Relaxed point defects in UPa2Ta3C6 (P63/mcm)

Each is one defect in a periodic cell, named by the atoms that it adds and removes. Nearby atoms may have rearranged, and its site needn't be the most stable one. Unless it was free, the lattice is the bulk crystal's, which may come from another functional.

One C vacancy (C35Pa12Ta18U6, net moment 8.5 μB), relaxed in r2SCAN:
71
Lattice="-8.5878 -4.9582 0 8.5878 -4.9582 0 0 0 11.198" pbc="T T T"
Pa -2.869 -8.258 0.005
Pa 0.002 -6.619 -0.001
U -2.876 -4.958 0.002
U 2.854 -4.958 0.004
Pa 0.002 -3.297 -0.001
Pa -2.869 -1.659 0.005
C -0.953 -8.28 1.53
C -3.816 -6.599 1.531
C 1.923 -6.604 1.525
C -0.97 -4.958 1.531
C 4.755 -4.958 1.547
C -3.816 -3.317 1.531
C 1.923 -3.313 1.525
C -0.953 -1.636 1.53
Ta 0.941 -8.234 2.819
Ta -1.907 -6.618 2.791
Ta 3.805 -6.64 2.785
Ta -4.741 -4.958 2.826
Ta 0.952 -4.958 2.787
Ta 6.7 -4.958 2.789
Ta -1.907 -3.299 2.791
Ta 3.805 -3.276 2.785
Ta 0.941 -1.683 2.819
C -6.692 -4.958 3.939
C -0.938 -8.265 4.049
C 1.902 -6.602 4.045
C -0.967 -4.958 4.046
C 4.751 -4.958 4.045
C 1.902 -3.314 4.045
C -0.938 -1.652 4.049
C -3.805 -6.586 4.051
C -3.805 -3.33 4.051
Pa -5.739 -6.592 5.594
Pa -0.003 -6.608 5.6
U -8.57 -4.958 5.593
U -2.86 -4.958 5.602
U 2.857 -4.958 5.586
Pa -5.739 -3.324 5.594
Pa -0.003 -3.309 5.6
Pa 5.724 -3.304 5.589
Pa -2.864 -1.654 5.589
C 0.941 -8.271 7.139
C -1.92 -6.602 7.142
C 3.808 -6.598 7.134
C -4.753 -4.958 7.139
C 0.97 -4.958 7.142
C 6.687 -4.958 7.139
C -1.92 -3.315 7.142
C 3.808 -3.319 7.134
C 0.941 -1.645 7.139
Ta -0.964 -8.26 8.395
Ta -3.823 -6.619 8.395
Ta 1.906 -6.612 8.393
Ta -6.675 -4.958 8.376
Ta -0.952 -4.958 8.399
Ta 4.769 -4.958 8.4
Ta -3.823 -3.298 8.395
Ta 1.906 -3.304 8.393
Ta -0.964 -1.656 8.395
C 0.951 -8.276 9.63
C -4.768 -4.958 9.636
C 0.951 -1.64 9.63
C -1.919 -6.596 9.653
C 3.79 -6.627 9.674
C 0.963 -4.958 9.653
C 6.705 -4.958 9.671
C -1.919 -3.32 9.653
C 3.79 -3.289 9.674
Pa -5.748 -6.574 11.168
U -8.552 -4.958 11.152
Pa -5.748 -3.343 11.168
